Relaxed point defects in AsPB2 (I-42d)

Each is one defect in a periodic cell, named by the atoms that it adds and removes. Nearby atoms may have rearranged, and its site needn't be the most stable one. Unless it was free, the lattice is the bulk crystal's, which may come from another functional.

One P vacancy (As20B40P19, charge -1), loosely relaxed in r2SCAN+rVV10:
79
Lattice="4.6521 0 9.29 -9.3042 4.6521 0 -4.6521 -9.3042 0" pbc="T T T"
P -6.976 -2.332 0.023
As -9.298 0.005 0.003
As -4.645 -0.01 0.043
P -7.005 2.347 0.04
B -5.901 -5.823 1.148
B -12.674 -3.445 1.065
B -1.274 -1.202 1.097
B -10.583 -5.801 1.186
B -8.058 -3.507 1.174
B -3.397 -3.515 1.175
B -10.553 -1.16 1.157
B -5.904 -1.163 1.201
B -8.067 1.181 1.184
B -3.381 1.168 1.178
As -4.613 -6.998 2.264
P -6.96 -4.674 2.326
P -2.321 -4.661 2.34
P -11.688 -4.603 2.289
As -9.321 -2.339 2.332
As -4.624 -2.328 2.346
As -0.035 -2.286 2.299
P -6.992 0.016 2.342
P -2.267 -0.028 2.285
As -4.653 2.329 2.329
B 0.768 -0.689 3.33
B -0.777 0.743 3.33
B -8.083 -5.791 3.493
B -3.482 -5.765 3.483
B -10.493 -3.605 3.486
B -5.799 -3.591 3.492
B -1.168 -3.536 3.488
B -8.16 -1.073 3.492
B -3.458 -1.038 3.485
B -5.868 1.136 3.499
P -9.294 -4.693 4.641
P -0.039 -4.658 4.641
P -4.604 -4.648 4.642
As -6.973 -2.332 4.639
P -4.652 0.039 4.639
As -2.159 2.181 4.608
As -7.13 2.466 4.611
As -2.464 -7.132 4.681
As -2.182 -2.165 4.679
B -5.686 -5.851 5.805
B -1.138 -5.864 5.793
B -8.233 -3.505 5.795
B 1.036 -3.457 5.804
B -3.508 -3.429 5.795
B -5.718 -1.152 5.79
B -3.531 1.163 5.806
B -5.763 3.48 5.804
B -0.723 -0.781 5.964
B 0.673 0.715 5.969
P -0.017 -6.989 6.944
As -6.965 -4.675 6.941
As -6.981 0.022 6.926
P -4.644 2.323 6.941
P -4.691 -7.051 7.007
As -2.327 -4.653 6.965
P -4.623 -2.313 6.95
P 0.018 -2.281 7.009
As -2.298 0.032 7.026
As 2.286 -0.049 7.002
B -1.187 -8.049 8.109
B -3.495 -5.93 8.119
B -5.794 -3.398 8.092
B -1.169 -3.389 8.135
B -3.476 -1.254 8.145
B -8.143 -1.238 8.085
B -5.809 1.235 8.107
B -3.492 3.402 8.116
B 1.184 -1.3 8.202
B -1.202 1.28 8.222
P -6.955 -2.301 9.225
P -2.326 -6.977 9.283
As -4.665 -4.664 9.286
As 0.006 -4.655 9.279
As -9.315 -4.65 9.253
P 2.335 -2.376 9.288

One B vacancy (As20B39P20, charge -3), relaxed in r2SCAN+rVV10:
79
Lattice="4.6521 0 9.29 -9.3042 4.6521 0 -4.6521 -9.3042 0" pbc="T T T"
P -6.965 -6.984 0.002
As -4.658 -4.684 0.005
P -11.649 -2.367 0.016
P -6.98 -2.326 0.001
P -2.333 -2.334 0.004
As -9.306 0.005 0.013
As -4.649 0.001 -0.001
As -4.587 -9.253 0.077
B -10.576 -1.171 1.14
B -1.258 -1.168 1.13
B -10.563 -5.797 1.187
B -5.921 -5.82 1.196
B -8.068 -3.48 1.17
B -3.414 -3.506 1.154
B -5.908 -1.161 1.163
B -8.043 1.179 1.155
B -3.39 1.153 1.166
As -4.595 -7.033 2.245
P -6.987 -4.651 2.316
P -2.333 -4.666 2.317
P -11.651 -4.612 2.302
As -9.326 -2.324 2.324
As -4.652 -2.332 2.318
P -6.977 0.007 2.32
P -2.308 -0.008 2.312
As -9.296 2.345 2.31
As -4.647 2.325 2.31
B -8.145 -5.726 3.488
B -3.521 -5.729 3.476
B -10.467 -3.609 3.493
B -5.822 -3.582 3.485
B -1.154 -3.581 3.464
B -8.144 -1.075 3.479
B -3.486 -1.073 3.474
B 1.192 -1.061 3.478
B -5.815 1.079 3.485
B -1.162 1.096 3.469
As -2.33 -6.98 4.63
P -4.644 -4.655 4.64
As -6.98 -2.33 4.648
As -2.314 -2.33 4.634
P -9.301 0 4.64
P -4.65 -0.002 4.639
P 0.001 0.009 4.622
As -6.988 2.33 4.644
As -2.324 2.316 4.638
P -9.295 -4.649 4.656
B -3.586 -8.142 5.799
B -5.733 -5.812 5.805
B -1.07 -5.829 5.806
B -8.222 -3.5 5.824
B -3.573 -3.479 5.803
B 1.082 -3.49 5.806
B -5.727 -1.162 5.807
B -1.07 -1.156 5.8
B -3.597 1.165 5.809
B -5.729 3.486 5.811
P -4.649 -6.976 6.962
As -6.971 -4.654 6.987
As -2.318 -4.656 6.964
P -9.299 -2.337 6.982
P -4.639 -2.328 6.96
P 0.002 -2.329 6.963
As -6.989 -0.006 6.97
As -2.328 0.005 6.964
As 2.328 0.008 6.969
P -4.653 2.325 6.974
B -1.157 -8.081 8.142
B -3.486 -5.907 8.137
B -5.81 -3.371 8.127
B -1.16 -3.404 8.137
B -8.112 -1.269 8.135
B 1.162 -1.256 8.128
B -3.492 -1.246 8.133
B -5.825 1.25 8.131
B -1.166 1.261 8.133
B -3.517 3.405 8.136
As -4.658 -4.647 9.288
P -2.321 2.348 9.288

P in place of one B atom (As20B39P21, charge +2), loosely relaxed in r2SCAN+rVV10:
80
Lattice="4.6521 0 9.29 -9.3042 4.6521 0 -4.6521 -9.3042 0" pbc="T T T"
As -9.292 -4.65 0.002
P -6.967 2.313 0
B -5.933 -5.79 1.137
B -10.527 -5.843 1.154
P -12.705 -3.492 1.157
B -8.052 -3.481 1.155
B -3.41 -3.493 1.161
B -5.903 -1.164 1.16
B -1.277 -1.195 1.182
B -10.532 -1.136 1.169
B -8.041 1.16 1.164
B -3.397 1.152 1.153
P -6.987 -4.637 2.323
P -2.326 -4.643 2.314
As -9.292 -2.326 2.316
As -4.653 -2.328 2.317
P -6.971 -0.006 2.32
P -2.335 -0.009 2.32
As -9.298 2.307 2.318
As -4.63 2.303 2.328
As -4.766 -6.877 2.427
P -11.527 -4.773 2.434
B -8.137 -5.728 3.483
B -3.472 -5.702 3.506
B -10.438 -3.569 3.509
B -5.814 -3.574 3.483
B -1.163 -3.582 3.485
B -8.14 -1.073 3.484
B -3.492 -1.085 3.482
B 1.143 -1.104 3.51
B -1.187 1.048 3.507
B -5.811 1.063 3.484
As -2.326 -6.984 4.65
As -6.973 -2.325 4.641
As -2.32 -2.329 4.638
P -9.302 -0.003 4.637
P -4.644 -0.008 4.636
P -9.282 -4.658 4.656
P -4.65 -4.636 4.653
P 0 -0.005 4.655
As -6.966 2.305 4.657
As -2.334 2.328 4.662
B -3.585 -8.136 5.804
B -5.72 -5.814 5.809
B -1.077 -5.813 5.8
B -8.219 -3.487 5.807
B -3.565 -3.484 5.804
B 1.062 -3.49 5.805
B -5.722 -1.165 5.799
B -1.079 -1.17 5.806
B -3.579 1.147 5.806
B -5.721 3.486 5.806
P -9.3 -2.326 6.947
P -4.628 -2.319 6.948
As -6.965 0.015 6.945
As 2.311 -0.009 6.948
P -4.652 -6.978 6.967
As -2.321 -4.652 6.961
As -6.97 -4.648 6.96
P -0.001 -2.328 6.964
As -2.318 -0.003 6.965
P -4.648 2.31 6.953
B -1.188 -8.031 8.097
B -3.491 -5.901 8.121
B -5.782 -3.407 8.102
B -1.168 -3.4 8.124
B -3.48 -1.252 8.126
B 1.157 -1.255 8.127
B -8.16 -1.225 8.099
B -1.158 1.248 8.125
B -5.813 1.252 8.129
B -3.465 3.374 8.106
P -6.873 -2.206 9.169
As 4.538 -0.108 9.176
P -2.337 -6.979 9.281
As -0.002 -4.643 9.284
P -2.319 -2.323 9.284
P 2.313 -2.343 9.28
As -4.629 0.012 9.28
As 0 -0.006 9.287

As in place of one B atom (As21B39P20, charge +2), loosely relaxed in r2SCAN+rVV10:
80
Lattice="4.6521 0 9.29 -9.3042 4.6521 0 -4.6521 -9.3042 0" pbc="T T T"
As -9.291 -4.647 0.004
P -6.963 2.315 0.002
B -5.946 -5.781 1.139
B -10.513 -5.854 1.161
As -12.707 -3.492 1.157
B -8.056 -3.474 1.156
B -3.418 -3.497 1.161
B -5.902 -1.164 1.161
B -1.285 -1.207 1.179
B -10.524 -1.121 1.163
B -3.391 1.146 1.151
B -8.034 1.164 1.165
P -6.995 -4.628 2.323
P -2.329 -4.642 2.312
As -9.297 -2.323 2.315
As -4.655 -2.329 2.317
P -6.969 -0.006 2.32
P -2.333 -0.012 2.318
As -9.296 2.305 2.316
As -4.619 2.293 2.328
As -4.804 -6.844 2.46
P -11.492 -4.814 2.475
B -8.137 -5.728 3.486
B -3.476 -5.694 3.514
B -10.428 -3.573 3.521
B -5.816 -3.573 3.485
B -1.163 -3.582 3.482
B -8.141 -1.073 3.483
B -3.49 -1.087 3.48
B 1.145 -1.115 3.518
B -1.197 1.049 3.514
B -5.808 1.06 3.484
As -2.328 -6.986 4.649
As -6.974 -2.324 4.642
As -2.318 -2.33 4.635
P -9.304 -0.004 4.636
P -4.642 -0.011 4.634
P -9.275 -4.657 4.666
P -4.649 -4.628 4.661
P -0.001 -0.005 4.653
As -6.965 2.296 4.661
As -2.34 2.327 4.671
B -3.591 -8.136 5.799
B -5.721 -5.812 5.813
B -1.079 -5.815 5.799
B -8.213 -3.488 5.812
B -3.559 -3.479 5.805
B 1.06 -3.491 5.802
B -5.72 -1.164 5.796
B -1.079 -1.171 5.804
B -3.583 1.143 5.808
B -5.722 3.484 5.807
P -9.301 -2.328 6.946
P -4.617 -2.314 6.942
As -6.967 0.021 6.937
As 2.301 -0.011 6.939
P -4.652 -6.977 6.967
As -2.321 -4.653 6.962
As -6.968 -4.645 6.965
P -0.003 -2.33 6.963
As -2.316 -0.002 6.964
P -4.648 2.303 6.95
B -1.199 -8.035 8.086
B -3.492 -5.901 8.122
B -5.77 -3.399 8.093
B -1.169 -3.4 8.124
B 1.155 -1.258 8.126
B -8.159 -1.216 8.087
B -3.475 -1.249 8.126
B -1.156 1.25 8.126
B -5.814 1.252 8.129
B -3.466 3.367 8.101
P -6.841 -2.164 9.129
As 4.501 -0.139 9.144
P -2.337 -6.98 9.28
As -0.004 -4.646 9.284
P 2.304 -2.351 9.282
P -2.318 -2.322 9.286
As -4.618 0.022 9.28
As 0.001 -0.007 9.287
